Relaxed structures: P63mc Ru7B3(0001) on P21/m Ir4Si5(100)

2 cells of Ru7B3(0001) on 2 of Ir4Si5(100), with [11-20] along [010]; the film is strained by −3.1% and −4.4% in the plane and +3.6% along its normal. The learned potential PET-MAD placed the film on the substrate, for up to three pairs of terminations. DFT then relaxed up to 6 Å on each side of the interface, with the rest of the substrate held and the rest of the film rigid, and the same atoms of each slab alone.

The interface (30 B, 32 Ir, 70 Ru and 40 Si atoms), relaxed in r2SCAN+rVV10:
172
Lattice="7.2229 0 0 0 12.3462 0 0 0 36" pbc="T T F"
Si 0.902 3.706 6.542
Si 4.513 3.706 6.542
Ir 2.706 5.266 6.974
Ir 6.318 5.266 6.974
Si 0.903 9.146 7.148
Si 4.514 9.146 7.148
Ir 2.711 2.436 7.811
Ir 6.322 2.436 7.811
Ir 2.707 7.917 7.938
Ir 6.318 7.917 7.938
Ir 2.708 10.738 8.036
Ir 6.32 10.738 8.036
Si 0.902 6.217 8.268
Si 4.513 6.217 8.268
Si 2.708 4.369 9.074
Si 6.319 4.369 9.074
Si 2.708 0.534 9.197
Si 6.32 0.534 9.197
Si 0.903 2.467 9.381
Si 4.515 2.467 9.381
Si 0.904 11.123 9.401
Si 4.516 11.123 9.401
Si 2.708 9.22 9.994
Si 6.319 9.22 9.994
Ir 0.902 7.502 10.314
Ir 4.513 7.502 10.314
Ir 0.901 4.699 10.435
Ir 4.512 4.699 10.435
Ir 0.9 0.6 10.942
Ir 4.512 0.6 10.942
Si 2.708 6.4 11.463
Si 6.319 6.4 11.463
Ir 0.901 10.073 11.479
Ir 4.512 10.073 11.479
Si 0.903 2.802 11.936
Si 4.514 2.802 11.936
Si 2.713 11.595 12.199
Si 6.307 11.592 12.194
Si 0.929 7.986 12.743
Si 4.546 7.989 12.688
Ir 2.681 4.298 12.848
Ir 6.349 4.326 12.802
Ir 6.321 1.46 13.244
Ir 2.675 1.459 13.277
Ir 2.814 9.701 13.727
Ir 6.182 9.723 13.732
Ir 2.811 6.855 13.872
Ir 6.308 6.895 13.898
Si 0.911 5.301 14.147
Si 4.537 5.077 14.262
Si 2.713 11.909 14.762
Si 6.248 11.923 14.765
Si 0.872 1.405 14.93
Si 4.493 1.582 14.852
Si 6.377 3.257 14.888
Si 0.88 10.031 14.856
Si 2.591 3.257 15.004
Si 4.504 10.14 15.249
Si 2.906 8.136 15.79
Si 6.354 8.227 15.874
Ir 4.536 3.571 16.278
Ir 0.95 6.264 16.319
Ir 4.655 6.433 16.299
Ir 0.859 11.873 16.292
Ir 4.458 12.223 16.436
Ir 0.754 3.16 16.625
Ir 1.121 9.011 16.898
Ir 4.56 9.04 17.288
Si 2.431 4.791 17.384
Si 6.472 5.035 17.407
Si 2.792 10.885 17.595
Si 6.089 10.895 17.624
Ru 6.614 1.011 18.177
Ru 2.879 7.091 18.348
Ru 2.174 0.991 18.357
Ru 4.382 4.808 18.661
Ru 4.35 2.207 18.792
Ru 5.666 7.109 18.785
Ru 0.78 10.984 18.901
Ru 0.67 8.324 19.196
Ru 4.411 11.937 19.216
Ru 6.695 3.467 19.335
Ru 2.12 3.489 19.436
Ru 0.734 5.763 19.406
Ru 2.994 9.709 19.681
Ru 5.731 9.651 19.749
B 0.77 1.746 19.757
B 2.823 5.533 19.944
B 4.228 8.001 19.944
B 2.43 11.845 20.008
B 6.384 11.756 19.987
B 5.96 5.365 20.085
Ru 5.804 1.365 20.754
Ru 3.098 1.357 20.99
Ru 4.434 3.613 21
Ru 2.216 7.489 20.962
Ru 4.445 6.2 21.24
Ru 6.67 7.479 21.204
Ru 0.798 9.792 21.211
Ru 0.791 0.041 21.25
Ru 0.777 2.649 21.741
Ru 2.108 4.903 21.843
Ru 6.694 4.914 22.021
Ru 4.378 8.857 21.97
Ru 3.038 11.146 22.015
Ru 5.699 11.161 21.966
B 4.423 0.441 22.426
B 5.964 2.897 22.423
B 2.79 2.975 22.429
B 0.88 6.536 22.475
B 2.329 9.12 22.491
B 6.41 9.186 22.501
Ru 2.07 0.899 23.499
Ru 6.572 0.917 23.456
Ru 4.328 4.747 23.475
Ru 2.975 7.036 23.519
Ru 0.716 10.959 23.544
Ru 4.313 2.198 23.617
Ru 5.669 7.026 23.56
Ru 0.714 8.341 23.672
Ru 2.044 3.462 24.404
Ru 6.615 3.459 24.404
Ru 0.72 5.747 24.411
Ru 3.004 9.632 24.404
Ru 5.655 9.635 24.404
Ru 4.331 11.92 24.411
B 0.72 1.842 24.903
B 2.798 5.411 24.905
B 5.861 5.408 24.907
B 4.332 8.015 24.903
B 2.25 11.581 24.907
B 6.41 11.584 24.905
Ru 2.97 1.382 25.918
Ru 5.691 1.383 25.921
Ru 4.33 3.692 25.938
Ru 2.08 7.556 25.921
Ru 6.581 7.555 25.918
Ru 0.719 9.865 25.938
Ru 0.716 0.097 26.147
Ru 4.328 6.27 26.147
Ru 0.722 2.69 26.883
Ru 2.056 4.974 26.878
Ru 6.606 4.976 26.875
Ru 4.334 8.863 26.883
Ru 2.995 11.149 26.875
Ru 5.667 11.147 26.878
B 4.331 0.421 27.258
B 2.805 3.02 27.278
B 5.859 3.024 27.277
B 0.719 6.594 27.258
B 2.248 9.197 27.277
B 6.417 9.193 27.278
Ru 2.097 0.889 28.425
Ru 6.576 0.889 28.417
Ru 4.336 2.161 28.447
Ru 4.336 4.714 28.448
Ru 2.964 7.062 28.417
Ru 5.709 7.062 28.425
Ru 0.725 8.334 28.447
Ru 0.724 10.887 28.448
Ru 2.063 3.454 29.166
Ru 6.605 3.451 29.164
Ru 0.725 5.752 29.153
Ru 2.993 9.624 29.164
Ru 5.675 9.627 29.166
Ru 4.337 11.925 29.153
B 0.726 1.904 29.513
B 2.745 5.379 29.517
B 5.929 5.378 29.519
B 4.338 8.077 29.513
B 2.317 11.551 29.519
B 6.357 11.552 29.517

The strained slab of P63mc Ru7B3(0001) alone (30 B and 70 Ru atoms), relaxed in r2SCAN+rVV10:
100
Lattice="7.2229 0 0 0 12.3462 0 0 0 24" pbc="T T F"
Ru 2.122 0.954 6.571
Ru 6.526 0.955 6.564
Ru 4.326 4.768 6.629
Ru 2.916 7.128 6.564
Ru 5.735 7.128 6.569
Ru 0.714 10.94 6.629
Ru 4.324 2.228 6.895
Ru 0.714 8.401 6.895
Ru 2.007 3.513 7.565
Ru 6.643 3.514 7.563
Ru 0.714 5.743 7.575
Ru 3.032 9.686 7.563
Ru 5.62 9.687 7.565
Ru 4.325 11.916 7.575
B 0.711 1.857 7.77
B 2.799 5.476 7.81
B 5.853 5.475 7.812
B 4.325 8.029 7.77
B 2.241 11.646 7.813
B 6.411 11.649 7.809
Ru 5.659 1.44 8.944
Ru 2.047 7.613 8.945
Ru 2.996 1.44 8.951
Ru 4.328 3.708 8.982
Ru 6.607 7.613 8.95
Ru 0.716 9.882 8.982
Ru 0.718 0.136 9.117
Ru 4.328 6.308 9.117
Ru 0.714 2.736 9.868
Ru 2.057 5.028 9.878
Ru 6.594 5.028 9.884
Ru 4.326 8.909 9.867
Ru 2.983 11.201 9.884
Ru 5.668 11.201 9.878
B 4.329 0.44 10.368
B 2.775 3.075 10.378
B 5.876 3.072 10.378
B 0.717 6.614 10.368
B 2.265 9.245 10.378
B 6.386 9.248 10.378
Ru 2.037 0.913 11.382
Ru 6.611 0.914 11.383
Ru 4.324 4.83 11.408
Ru 2.999 7.087 11.383
Ru 5.648 7.087 11.381
Ru 0.712 11.003 11.408
Ru 4.322 2.217 11.505
Ru 0.711 8.39 11.505
Ru 2.038 3.5 12.307
Ru 6.609 3.497 12.307
Ru 0.713 5.785 12.313
Ru 2.997 9.67 12.307
Ru 5.649 9.673 12.307
Ru 4.325 11.958 12.313
B 0.714 1.881 12.806
B 2.792 5.449 12.807
B 5.855 5.446 12.81
B 4.325 8.054 12.806
B 2.244 11.619 12.81
B 6.403 11.622 12.807
Ru 2.964 1.42 13.82
Ru 5.685 1.421 13.823
Ru 4.324 3.73 13.841
Ru 2.073 7.594 13.823
Ru 6.575 7.594 13.82
Ru 0.712 9.903 13.841
Ru 0.71 0.135 14.049
Ru 4.321 6.308 14.049
Ru 0.716 2.728 14.786
Ru 2.05 5.012 14.781
Ru 6.6 5.014 14.778
Ru 4.327 8.901 14.786
Ru 2.989 11.187 14.778
Ru 5.661 11.185 14.781
B 4.324 0.459 15.16
B 2.799 3.058 15.181
B 5.853 3.062 15.179
B 0.713 6.633 15.16
B 2.241 9.235 15.179
B 6.41 9.232 15.181
Ru 2.091 0.927 16.327
Ru 6.569 0.927 16.319
Ru 4.33 2.199 16.35
Ru 2.958 7.1 16.319
Ru 5.703 7.1 16.327
Ru 0.718 8.372 16.35
Ru 4.33 4.752 16.351
Ru 0.718 10.925 16.351
Ru 2.057 3.493 17.068
Ru 6.598 3.489 17.067
Ru 0.719 5.791 17.055
Ru 2.987 9.662 17.067
Ru 5.668 9.666 17.068
Ru 4.33 11.964 17.055
B 0.72 1.942 17.415
B 2.739 5.417 17.419
B 5.923 5.416 17.421
B 4.331 8.115 17.415
B 2.311 11.589 17.421
B 6.351 11.59 17.419

The interface (30 B, 32 Ir, 70 Ru and 40 Si atoms), relaxed in r2SCAN+rVV10:
172
Lattice="7.2229 0 0 0 12.3462 0 0 0 38.4" pbc="T T F"
Si 0.902 3.706 7.629
Si 4.513 3.706 7.629
Ir 2.706 5.266 8.062
Ir 6.318 5.266 8.062
Si 0.903 9.146 8.235
Si 4.514 9.146 8.235
Ir 2.711 2.436 8.898
Ir 6.322 2.436 8.898
Ir 2.707 7.917 9.025
Ir 6.318 7.917 9.025
Ir 2.708 10.738 9.123
Ir 6.32 10.738 9.123
Si 0.902 6.217 9.355
Si 4.513 6.217 9.355
Si 2.708 4.369 10.161
Si 6.319 4.369 10.161
Si 2.708 0.534 10.284
Si 6.32 0.534 10.284
Si 0.903 2.467 10.468
Si 4.515 2.467 10.468
Si 0.904 11.123 10.488
Si 4.516 11.123 10.488
Si 2.708 9.22 11.081
Si 6.319 9.22 11.081
Ir 0.902 7.502 11.401
Ir 4.513 7.502 11.401
Ir 0.901 4.699 11.522
Ir 4.512 4.699 11.522
Ir 0.9 0.6 12.029
Ir 4.512 0.6 12.029
Si 2.708 6.4 12.55
Si 6.319 6.4 12.55
Ir 0.901 10.073 12.566
Ir 4.512 10.073 12.566
Si 0.903 2.802 13.024
Si 4.514 2.802 13.024
Si 2.707 11.643 13.253
Si 6.318 11.581 13.364
Ir 6.319 4.308 13.845
Si 0.873 7.973 13.805
Si 4.542 7.973 13.805
Ir 2.708 4.274 13.915
Ir 6.319 1.424 14.46
Ir 2.707 1.478 14.451
Ir 2.707 9.692 14.69
Ir 2.707 6.843 14.872
Ir 6.318 9.718 14.858
Ir 6.319 6.904 14.989
Si 0.887 5.117 15.341
Si 4.528 5.117 15.341
Si 2.707 11.863 15.765
Si 6.318 3.286 15.945
Si 6.318 11.888 16.031
Si 0.92 1.532 16.142
Si 4.494 1.532 16.142
Si 2.707 3.384 16.148
Si 0.933 10.071 16.116
Si 4.481 10.072 16.116
Si 2.707 8.271 16.657
Si 6.318 8.168 17.124
Ir 1.038 6.498 17.299
Ir 4.376 6.498 17.299
Ir 0.785 3.623 17.496
Ir 4.628 3.623 17.497
Ir 1.068 11.967 17.524
Ir 4.346 11.967 17.524
Si 6.318 5.521 18.216
Ir 1.173 9.111 18.195
Ir 4.24 9.112 18.195
Si 2.706 6.071 19.082
Si 2.707 10.866 19.117
Si 6.318 11.989 19.077
Ru 1.098 1.529 19.228
Ru 4.314 1.529 19.228
Ru 2.706 3.711 19.582
B 0.553 3.5 19.806
B 4.859 3.5 19.807
Ru 0.443 7.26 19.868
Ru 4.968 7.261 19.869
Ru 6.318 9.669 19.905
B 6.317 5.72 20.292
B 1.213 9.524 20.26
B 4.199 9.524 20.26
B 2.706 1.467 20.478
Ru 6.317 1.503 20.766
Ru 2.705 7.789 20.974
Ru 6.317 3.969 21.254
Ru 1.364 5.329 21.308
Ru 4.048 5.329 21.308
Ru 0.461 11.582 21.283
Ru 4.95 11.582 21.282
Ru 2.706 10.361 21.474
Ru 1.368 2.708 21.743
Ru 4.044 2.708 21.743
Ru 0.402 8.945 22.131
Ru 5.01 8.945 22.131
Ru 6.317 6.637 22.181
Ru 2.706 0.455 22.309
B 0.532 0.923 22.556
B 4.88 0.924 22.556
B 2.705 4.154 22.631
B 1.284 7.04 22.554
B 4.127 7.04 22.554
B 6.317 10.572 22.564
Ru 6.317 2.376 23.429
Ru 2.706 8.571 23.602
Ru 0.45 4.705 23.726
Ru 4.961 4.705 23.725
Ru 1.339 10.934 23.742
Ru 4.073 10.934 23.743
Ru 2.706 5.937 23.782
Ru 6.318 12.197 23.823
Ru 1.371 1.204 24.498
Ru 4.041 1.203 24.499
Ru 0.427 7.351 24.476
Ru 4.985 7.351 24.476
Ru 6.317 9.638 24.614
Ru 2.706 3.458 24.658
B 0.552 3.071 25.035
B 4.859 3.071 25.034
B 6.317 5.786 25.007
B 1.205 9.249 25.048
B 4.206 9.249 25.049
B 2.706 11.978 25.03
Ru 6.318 1.49 26.12
Ru 1.354 5.369 26.103
Ru 4.056 5.37 26.099
Ru 2.706 7.663 26.12
Ru 0.445 11.543 26.099
Ru 4.966 11.542 26.103
Ru 6.316 4.079 26.219
Ru 2.705 10.252 26.219
Ru 2.706 0.489 27.002
Ru 1.357 2.791 27
Ru 4.053 2.79 26.999
Ru 6.318 6.662 27.002
Ru 0.442 8.963 26.999
Ru 4.969 8.964 27
B 0.662 0.848 27.476
B 4.748 0.85 27.473
B 2.707 4.358 27.456
B 1.137 7.023 27.473
B 4.274 7.021 27.476
B 6.318 10.531 27.456
Ru 6.314 2.619 28.52
Ru 0.383 4.826 28.518
Ru 5.024 4.832 28.514
Ru 2.703 8.792 28.52
Ru 1.413 11.005 28.514
Ru 3.995 10.999 28.518
Ru 2.702 6.144 28.564
Ru 6.313 12.317 28.564
Ru 1.363 1.27 29.446
Ru 4.047 1.271 29.443
Ru 2.707 3.553 29.431
Ru 0.436 7.444 29.443
Ru 4.974 7.443 29.446
Ru 6.318 9.726 29.431
B 4.63 3.147 30.242
B 1.019 9.32 30.242
B 0.786 3.15 30.255
B 6.318 6.018 30.256
B 4.398 9.323 30.255
B 2.706 12.191 30.256
Ru 6.317 1.438 30.749
Ru 1.428 5.409 30.743
Ru 3.988 5.409 30.747
Ru 2.706 7.611 30.749
Ru 0.377 11.582 30.747
Ru 5.039 11.582 30.743
Ru 6.314 4.09 30.816
Ru 2.703 10.263 30.816

The strained slab of P63mc Ru7B3(0001) alone (30 B and 70 Ru atoms), relaxed in r2SCAN+rVV10:
100
Lattice="7.2229 0 0 0 12.3462 0 0 0 24" pbc="T T F"
Ru 1.384 1.28 6.589
Ru 4.013 1.269 6.595
Ru 2.701 3.479 6.564
Ru 0.402 7.442 6.595
Ru 4.995 7.453 6.589
Ru 6.313 9.652 6.564
B 4.81 3.238 6.735
B 0.588 3.253 6.747
B 6.303 5.774 6.7
B 1.199 9.411 6.735
B 4.2 9.426 6.747
B 2.692 11.947 6.7
Ru 4.066 5.333 7.532
Ru 0.454 11.506 7.532
Ru 1.337 5.33 7.59
Ru 4.949 11.503 7.59
Ru 6.311 1.48 7.85
Ru 6.304 4.068 7.851
Ru 2.699 7.653 7.85
Ru 2.692 10.241 7.851
Ru 2.694 0.529 8.719
Ru 6.306 6.702 8.719
Ru 1.357 2.8 8.763
Ru 4.036 2.797 8.758
Ru 0.424 8.97 8.758
Ru 4.969 8.973 8.763
B 2.711 4.535 9.106
B 6.323 10.708 9.106
B 0.625 0.769 9.154
B 4.755 0.783 9.163
B 4.236 6.942 9.154
B 1.144 6.956 9.163
Ru 0.455 4.952 10.179
Ru 4.906 4.957 10.154
Ru 1.295 11.131 10.154
Ru 4.067 11.125 10.179
Ru 6.299 2.649 10.27
Ru 2.688 8.822 10.27
Ru 6.292 0.095 10.397
Ru 2.681 6.268 10.397
Ru 2.69 3.61 11.027
Ru 6.302 9.783 11.027
Ru 1.371 1.339 11.104
Ru 4.009 1.34 11.124
Ru 0.397 7.513 11.124
Ru 4.983 7.512 11.104
B 0.646 3.306 11.612
B 4.739 3.32 11.607
B 6.29 5.881 11.58
B 1.127 9.493 11.607
B 4.257 9.479 11.612
B 2.678 12.055 11.58
Ru 6.312 1.524 12.677
Ru 1.349 5.402 12.661
Ru 4.051 5.404 12.657
Ru 2.701 7.697 12.677
Ru 0.439 11.577 12.657
Ru 4.961 11.575 12.661
Ru 6.311 4.113 12.777
Ru 2.7 10.286 12.777
Ru 2.701 0.522 13.56
Ru 1.352 2.825 13.557
Ru 4.048 2.824 13.557
Ru 6.312 6.696 13.56
Ru 0.437 8.997 13.557
Ru 4.963 8.998 13.557
B 0.657 0.882 14.034
B 4.743 0.883 14.031
B 2.701 4.392 14.013
B 1.131 7.057 14.031
B 4.268 7.055 14.034
B 6.313 10.565 14.013
Ru 6.308 0.005 15.121
Ru 6.309 2.653 15.077
Ru 0.378 4.86 15.076
Ru 5.019 4.866 15.072
Ru 2.696 6.178 15.121
Ru 2.698 8.826 15.077
Ru 1.407 11.039 15.072
Ru 3.989 11.033 15.076
Ru 1.358 1.304 16.004
Ru 4.042 1.305 16.001
Ru 2.701 3.587 15.989
Ru 0.43 7.478 16.001
Ru 4.969 7.477 16.004
Ru 6.313 9.76 15.989
B 0.781 3.183 16.813
B 4.625 3.18 16.8
B 6.312 6.052 16.814
B 1.014 9.354 16.8
B 4.393 9.357 16.813
B 2.701 12.225 16.814
Ru 6.312 1.471 17.307
Ru 1.422 5.442 17.301
Ru 3.983 5.442 17.305
Ru 2.7 7.644 17.307
Ru 0.371 11.616 17.305
Ru 5.034 11.616 17.301
Ru 6.309 4.124 17.374
Ru 2.697 10.297 17.374
